Relaxed surfaces of Ti9Si12SSe2 (Imm2)

Miller indices refer to the conventional cell with roughly a = 10.6 Å, b = 3.5 Å, c = 38.7 Å. A slab's termination, or an adsorbate's site, needn't be the most stable one. Unless it was free, the lattice is the bulk crystal's, which may come from another functional.

A (310) slab (10 S, 20 Se, 120 Si and 90 Ti atoms), relaxed in r2SCAN with the first 96 atoms held:
240
Lattice="14.9299 0 0 -7.4649 19.3458 0 0 0 25.944" pbc="T T F"
Ti 3.734 1.009 11.126
Ti 8.709 1.009 11.124
Ti 13.687 1.008 11.125
Si 1.246 1.563 11.125
Si 6.222 1.567 11.125
Si 11.198 1.563 11.124
Si -1.243 5.748 11.125
Si 1.241 5.778 11.12
Si 3.729 5.775 11.12
Si 6.222 5.784 11.125
Si 8.714 5.775 11.129
Si 11.203 5.778 11.129
Si -3.736 13.557 11.121
Si -1.243 13.573 11.125
Si 1.249 13.557 11.129
Si 3.738 13.582 11.129
Si 6.222 13.585 11.125
Si 8.706 13.582 11.12
Si -3.73 17.78 11.126
Si 1.244 17.78 11.124
Si 6.222 17.783 11.125
Ti -6.218 18.337 11.126
Ti -1.243 18.337 11.125
Ti 3.732 18.337 11.123
Ti -0.041 7.798 12.327
Ti 7.424 11.548 12.327
Si 0.002 3.126 12.37
Si 4.978 3.132 12.369
Si 9.953 3.126 12.368
Ti 2.489 3.782 12.368
Ti 7.467 3.782 12.37
Ti 12.443 3.767 12.369
Ti 4.978 7.798 12.369
Ti 9.997 7.798 12.411
S -2.487 8.662 12.369
Se 2.487 8.715 12.367
Se 7.468 8.715 12.371
Se 0.004 10.631 12.372
Se 9.952 10.631 12.366
S 4.978 10.686 12.369
Ti -2.487 11.548 12.369
Ti 2.532 11.548 12.411
Ti -4.976 15.563 12.368
Ti 0.002 15.563 12.369
Ti 4.978 15.579 12.369
Si -2.487 16.214 12.369
Si 2.489 16.22 12.368
Si 7.467 16.22 12.37
Ti 1.246 1.009 13.614
Ti 6.221 1.009 13.612
Ti 11.199 1.008 13.613
Si 3.734 1.567 13.613
Si 8.71 1.563 13.612
Si 13.688 1.563 13.614
Si 11.199 5.748 13.613
Si -1.247 5.778 13.609
Si 1.241 5.775 13.609
Si 3.734 5.784 13.613
Si 6.226 5.775 13.617
Si 8.715 5.778 13.617
Si -3.731 13.573 13.613
Si -1.239 13.557 13.617
Si 1.25 13.582 13.617
Si 3.734 13.585 13.613
Si 6.218 13.582 13.609
Si 8.706 13.557 13.609
Si -6.218 17.78 13.614
Si -1.244 17.78 13.612
Si 3.734 17.783 13.613
Ti -3.731 18.337 13.613
Ti 1.244 18.337 13.612
Ti 6.224 18.337 13.614
Ti -2.529 7.798 14.815
Ti 4.936 11.548 14.815
Si 2.49 3.132 14.857
Si 7.465 3.126 14.856
Si 12.444 3.126 14.858
Ti 0.001 3.782 14.856
Ti 4.979 3.782 14.858
Ti 9.955 3.767 14.857
Ti 2.49 7.798 14.857
Ti 7.509 7.798 14.899
Se -0.001 8.715 14.855
Se 4.98 8.715 14.859
S 9.955 8.662 14.857
Se -2.484 10.631 14.86
Se 7.464 10.631 14.854
S 2.49 10.686 14.857
Ti 0.044 11.548 14.899
Ti 9.955 11.548 14.857
Ti -2.486 15.563 14.858
Ti 2.49 15.579 14.857
Ti 7.466 15.563 14.857
Si -4.975 16.214 14.857
Si 0.001 16.22 14.856
Si 4.979 16.22 14.858
Se -2.481 8.623 7.242
Se 7.464 8.625 7.225
Se -0.002 10.721 7.223
Se 4.983 10.725 7.241
Si 0.071 3.135 7.271
Si 5.05 3.133 7.273
Si 10.027 3.137 7.275
Si -2.559 16.212 7.273
Si 2.416 16.209 7.275
Si 7.392 16.213 7.272
S 2.48 8.63 7.42
S 9.942 10.717 7.418
Ti 2.537 3.739 7.532
Ti 7.514 3.75 7.535
Ti 12.491 3.751 7.537
Ti -5.025 15.607 7.531
Ti -0.049 15.595 7.536
Ti 4.928 15.595 7.536
Ti 4.909 7.952 7.722
Ti 9.961 7.958 7.726
Ti -2.56 11.394 7.723
Ti 2.491 11.387 7.727
Ti 0.06 7.993 7.813
Ti 7.52 11.353 7.814
Si 3.735 1.519 8.377
Si 8.711 1.522 8.375
Si 13.687 1.521 8.375
Si -6.222 17.828 8.376
Si -1.244 17.824 8.377
Si 3.731 17.825 8.375
Si -1.227 5.802 8.577
Si 1.248 5.771 8.567
Si 3.736 5.785 8.57
Si 6.219 5.796 8.564
Si 8.72 5.801 8.571
Si 11.208 5.797 8.578
Si -1.262 13.54 8.566
Si 3.728 13.541 8.581
Si -3.744 13.569 8.567
Si 1.239 13.552 8.568
Si 6.223 13.554 8.576
Si 8.697 13.567 8.569
Ti 11.203 1.049 8.673
Ti 1.25 1.051 8.674
Ti 6.228 1.05 8.674
Ti -3.737 18.295 8.675
Ti 1.239 18.295 8.673
Ti 6.214 18.297 8.673
Si 2.532 3.07 9.894
Si 7.509 3.074 9.894
Si 12.484 3.07 9.893
Ti 0.017 3.74 9.895
Ti 4.993 3.751 9.896
Ti 9.971 3.754 9.897
Ti 2.454 7.802 9.922
Ti 7.468 7.812 9.925
Ti 0.001 11.533 9.925
Ti 9.914 11.544 9.921
Ti -2.505 15.594 9.896
Ti 2.473 15.592 9.897
Ti 7.449 15.606 9.895
Si -5.018 16.276 9.894
Si -0.042 16.272 9.894
Si 4.934 16.277 9.893
Ti -2.45 7.805 9.987
S -0.009 8.704 9.987
Se 9.956 8.747 9.993
Se 4.987 8.768 9.979
Se -2.479 10.578 9.979
Se 2.491 10.599 9.994
S 7.454 10.643 9.987
Ti 5.012 11.541 9.986
Ti 3.667 0.969 16.098
Ti 8.645 0.969 16.098
Ti 13.623 0.968 16.1
Si 1.159 1.649 16.093
Si 6.134 1.647 16.093
Si 11.113 1.644 16.095
Si 6.23 5.749 16.103
Si 8.716 5.728 16.086
Si -1.245 5.759 16.08
Si 1.245 5.764 16.099
Si 3.744 5.758 16.089
Si 11.195 5.76 16.097
Si -3.724 13.578 16.104
Si -1.239 13.606 16.091
Si 1.247 13.608 16.101
Si 3.727 13.597 16.08
Si 6.217 13.578 16.093
Si 8.707 13.591 16.085
Si -3.644 17.697 16.093
Si 1.333 17.702 16.093
Si 6.311 17.698 16.094
Ti -6.152 18.377 16.099
Ti -1.177 18.377 16.097
Ti 3.802 18.375 16.1
Ti -0.005 7.773 17.233
Ti 5.036 7.768 17.243
Ti 9.903 7.8 17.162
Ti 2.446 11.549 17.163
Ti -2.425 11.575 17.243
Ti 7.466 11.573 17.233
Ti 2.521 3.688 17.326
Ti 7.499 3.672 17.328
Ti 12.471 3.687 17.321
S 7.478 8.645 17.323
S 0.02 10.702 17.325
Ti -5.001 15.659 17.326
Ti -0.025 15.674 17.327
Ti 4.949 15.656 17.323
Se -2.497 8.697 17.466
Se 2.487 8.69 17.473
Se 4.975 10.648 17.465
Se 9.959 10.655 17.473
Si 0.044 3.288 17.708
Si 5.023 3.293 17.714
Si 10 3.288 17.713
Si -2.527 16.059 17.714
Si 2.449 16.054 17.71
Si 7.424 16.057 17.71
Ti 1.245 0.933 18.452
Ti 6.222 0.935 18.452
Ti 11.201 0.929 18.453
Si -1.236 5.71 18.502
Si 1.253 5.675 18.521
Si 3.761 5.703 18.508
Si 6.25 5.673 18.529
Si 8.725 5.721 18.504
Si 11.199 5.679 18.517
Si -1.238 13.642 18.514
Si 3.71 13.625 18.495
Si 8.696 13.641 18.505
Si -3.728 13.677 18.525
Si 1.236 13.666 18.522
Si 6.208 13.663 18.517
Ti -3.729 18.416 18.451
Ti 1.25 18.411 18.453
Ti 6.225 18.414 18.452
Si 3.676 1.596 18.717
Si 8.655 1.591 18.718
Si 13.63 1.595 18.718
Si 3.796 17.747 18.718
Si -6.159 17.751 18.717
Si -1.184 17.756 18.717

A (213) slab (8 S, 16 Se, 96 Si and 72 Ti atoms), relaxed in r2SCAN with the first 74 atoms held:
192
Lattice="12.6882 0 0 -3.4166 19.8381 0 0 0 26.3218" pbc="T T F"
Ti 12.2 0.12 11.128
Ti 5.368 10.937 11.083
Si 1.459 13.03 11.054
Si 4.392 4.958 11.226
Si -2.441 15.709 11.164
Ti 6.344 17.882 11.158
Ti 8.296 2.932 11.267
Se 0.491 7.958 11.409
Se 2.925 9.935 11.353
Si -0.976 12.924 11.534
Ti 7.809 14.961 11.496
Si 3.905 17.231 11.512
Si 5.858 2.184 11.598
Si 9.761 0.556 11.728
Si 1.958 4.878 11.712
Ti 10.737 6.956 11.68
Ti 0.439 10.729 12.002
Si 9.278 12.812 12.012
Si 5.368 15.488 12.116
Ti 1.466 17.665 12.111
Ti 3.905 19.742 12.081
Ti 3.417 2.701 12.215
Si -0.483 4.767 12.187
S 10.737 9.772 12.319
Se 8.294 7.743 12.357
Ti 2.928 14.745 12.447
Si 0.975 1.968 12.549
Si 6.837 12.68 12.482
Si -0.976 17.018 12.463
Ti 5.807 6.748 12.6
Si 4.881 0.336 12.68
Si 9.761 4.668 12.662
Ti 8.346 10.498 13.019
Si 4.392 12.588 12.959
Ti -0.976 19.524 13.032
Si 7.316 4.552 13.133
Si 0.489 15.277 13.069
Ti 9.271 17.45 13.061
Ti 11.226 2.5 13.171
S 3.417 7.474 13.299
Se 5.86 9.502 13.261
Si 1.948 12.465 13.428
Ti -1.952 14.544 13.403
Si 6.831 16.799 13.413
Si 8.785 1.758 13.502
Si 0 0.12 13.63
Si 4.876 4.447 13.609
Ti 1.026 6.517 13.616
Ti 3.417 10.289 13.938
Si -0.493 12.382 13.909
Si 8.295 15.061 14.02
Ti 4.392 17.234 14.013
Ti 6.831 19.31 13.984
Ti 6.344 2.284 14.122
Si 2.441 4.309 14.082
Se 0.973 9.287 14.209
Se 11.227 7.31 14.264
Si 9.761 12.276 14.389
Ti 5.857 14.313 14.351
Si 1.954 16.583 14.367
Si 3.906 1.536 14.454
Ti 8.785 6.308 14.535
Si 0.006 4.23 14.568
Si 4.392 19.746 14.584
Ti -1.513 10.081 14.858
Si 7.326 12.164 14.868
Ti 1.954 19.093 14.937
Si 10.254 4.119 15.043
Si 3.417 14.839 14.971
Ti -0.486 17.017 14.966
Ti 1.465 2.053 15.071
Se 6.342 7.095 15.213
S 8.785 9.124 15.175
Ti 0.976 14.097 15.303
Si 4.143 16.837 7.308
Si 0.048 2.775 7.365
Ti 2.405 3.766 7.649
Si -2.045 18.121 7.56
Ti 0.413 18.861 7.603
Si -0.033 5.069 7.731
S 7.157 8.797 7.688
Si 3.941 1.628 7.767
Si 8.636 5.312 7.821
Si 5.844 13.74 7.808
Ti 1.988 15.87 7.851
Si -0.513 16.389 8.073
Si 3.416 13.697 8.176
Ti 1.506 0.753 8.299
Ti 5.005 7.997 8.309
Se 2.398 8.557 8.338
Si 6.365 5.673 8.389
Se 4.7 10.678 8.397
Ti 8.334 18.519 8.434
Ti 10.353 3.565 8.482
Ti 7.071 11.402 8.458
Si 5.81 17.979 8.453
Si 7.886 2.885 8.572
Si 0.958 13.52 8.623
Si 11.648 1.189 8.687
Si 3.949 5.563 8.691
Ti 9.79 15.716 8.743
Si 7.29 16.122 8.993
Ti 0.055 7.645 9.058
Si -1.456 13.446 9.12
Ti 9.256 0.617 9.262
Se 10.274 8.284 9.258
Ti 2.338 11.321 9.306
Ti 3.38 18.326 9.336
Ti 5.369 3.358 9.35
Si 1.62 5.496 9.41
Si 8.811 13.276 9.429
S -0.026 10.395 9.475
Si 6.788 1.074 9.628
Ti 4.863 15.445 9.617
Si 0.953 17.607 9.632
Si 2.954 2.566 9.693
Ti 7.781 7.403 9.785
Si 11.66 5.339 9.896
Ti 4.383 0.332 10.119
Si 6.336 13.237 10.117
Ti 0.483 3.173 10.216
Si 9.259 5.202 10.224
Ti -1.498 18.089 10.17
Ti 10.379 11.074 10.292
Si 2.441 15.882 10.258
Se 7.873 10.119 10.438
Si 3.879 13.124 10.547
Si 10.766 2.361 10.623
S 5.374 8.161 10.569
Ti -0.007 15.223 10.554
Si 8.732 17.383 10.577
Si 6.819 5.087 10.728
Si 1.945 0.753 10.787
Ti 2.994 7.196 10.806
Si 9.771 16.385 15.262
Si 11.72 1.358 15.387
Ti 3.886 6.095 15.45
Si 4.883 12.023 15.358
Si 7.814 3.978 15.488
Si -0.526 19.585 15.536
Ti 6.388 9.873 15.795
Si 2.437 11.926 15.834
Ti 7.349 16.808 15.916
Ti -2.924 18.876 15.903
Ti 9.29 1.757 16.014
Si 5.354 3.866 15.999
Se 3.896 8.807 15.997
Si -1.446 14.7 15.952
S 1.425 6.912 16.063
Ti 8.803 13.941 16.244
Ti 11.654 5.907 16.342
Si -0.017 11.795 16.326
Si 7.3 19.322 16.438
Si 2.921 3.767 16.538
Si 4.911 16.085 16.473
Si 6.894 1.139 16.622
Ti 1.45 9.608 16.771
Si 10.211 11.741 16.841
Ti 2.424 16.57 16.845
Ti 4.865 18.673 16.8
Ti 4.414 1.556 16.927
Ti 3.917 13.651 17.131
Si 6.391 14.244 17.117
Si 0.496 3.749 17.167
Ti 6.858 5.627 17.212
Se -1.029 8.723 17.247
Se 9.28 6.616 17.252
Si 7.792 11.654 17.287
Ti 9.116 9.386 17.406
Si 1.99 0.896 17.527
Si 10.733 3.528 17.486
Si 0.04 15.884 17.507
Si 2.405 19.07 17.58
Si 5.414 11.541 17.749
Ti -2.436 16.484 17.687
Ti -0.045 18.428 17.654
Ti 12.146 1.279 17.831
Si 8.328 3.509 17.789
Ti 2.106 5.821 17.938
Si 1.546 14.095 17.941
Ti -0.942 13.46 18.031
S 6.845 8.657 18.08
Si 5.999 3.099 18.237
Se 4.544 6.225 18.203
Si 2.986 11.324 18.191
Si 7.987 15.557 18.215
Si 9.738 0.386 18.345
Ti 4.411 9.115 18.325
Ti 7.831 18.103 18.489
Si -2.5 18.894 18.556
Si 0.699 11.739 18.722
Se 2.066 8.269 19.038

A (101) slab (4 S, 8 Se, 48 Si and 36 Ti atoms), relaxed in r2SCAN with the first 59 atoms held:
96
Lattice="3.5188 0 0 1.7594 20.0531 0 0 0 35.712" pbc="T T F"
Si 3.519 6.947 11.751
Si 3.519 19.472 11.98
Se 3.519 12.11 12.169
Ti 1.759 5.024 12.275
Si 1.759 17.963 12.391
Si 3.519 2.897 12.856
Ti 3.519 9.36 12.854
Si 3.519 15.407 13.097
Si 1.759 7.412 13.441
Ti 3.519 0.417 13.532
Ti 1.759 13.472 13.68
Si 3.519 4.869 14.143
Ti 3.519 17.809 14.259
Se 1.759 10.723 14.364
Ti 1.759 2.827 14.701
Si 1.759 15.897 14.78
Si 3.519 7.899 15.133
Si 1.759 0.345 15.377
S 3.519 13.087 15.547
Ti 1.759 5.965 15.666
Si 1.759 18.891 15.789
Si 3.519 3.827 16.252
Ti 3.519 10.302 16.307
Si 3.519 16.33 16.48
Si 1.759 8.349 16.84
Ti 3.519 1.343 16.929
Ti 1.759 14.367 16.96
Si 3.519 5.801 17.535
Ti 3.519 18.72 17.657
Se 1.759 11.651 17.767
Ti 1.759 3.752 18.094
Si 1.759 16.796 18.177
Si 3.519 8.829 18.539
Si 1.759 1.267 18.772
Se 3.519 13.961 18.953
Ti 1.759 6.892 19.062
Si 1.759 19.811 19.184
Si 3.519 4.752 19.644
Ti 3.519 11.244 19.76
Si 3.519 17.252 19.882
Si 1.759 9.268 20.244
Ti 3.519 2.269 20.322
Ti 1.759 15.31 20.412
Si 3.519 6.721 20.931
Ti 3.519 19.647 21.054
S 1.759 12.524 21.173
Ti 1.759 4.679 21.487
Si 1.759 17.726 21.583
Si 3.519 9.726 21.936
Si 1.759 2.198 22.165
Se 3.519 14.889 22.354
Ti 1.759 7.803 22.461
Si 3.519 0.689 22.576
Si 3.519 5.677 23.041
Ti 3.519 12.139 23.04
Si 3.519 18.186 23.282
Si 1.759 10.191 23.627
Ti 3.519 3.197 23.718
Ti 1.759 16.251 23.865
Si 3.519 2.661 7.285
Ti 1.759 0.897 8.071
Si 3.519 6.311 8.314
Si 3.519 18.342 8.488
Se 3.519 11.14 8.712
Ti 1.759 4.095 8.815
Si 1.759 16.784 8.847
Si 3.519 1.971 9.488
Si 3.519 14.573 9.634
Ti 3.519 8.611 9.772
Si 1.759 6.541 9.959
Ti 1.759 19.499 10.135
Ti 1.759 12.414 10.186
Si 3.519 3.993 10.703
Ti 3.519 16.903 10.897
S 1.759 9.786 11.038
Ti 1.759 1.891 11.315
Si 1.759 14.941 11.333
Ti 1.759 0.522 24.441
Si 3.519 7.605 24.41
Se 1.759 13.521 24.546
Ti 1.759 5.6 24.946
Si 1.759 18.658 24.946
Si 3.519 10.727 25.41
Si 1.759 3.089 25.563
S 3.519 15.814 25.657
Ti 1.759 8.768 25.844
Si 3.519 1.581 26.004
Ti 3.519 13.252 26.499
Si 3.519 6.78 26.621
Si 3.519 18.988 26.722
Ti 3.519 4.166 26.932
Ti 1.759 16.939 26.941
Si 1.759 11.144 27.015
Ti 1.759 1.28 27.734
Se 1.759 14.525 28.029
Si 1.759 19.377 28.318
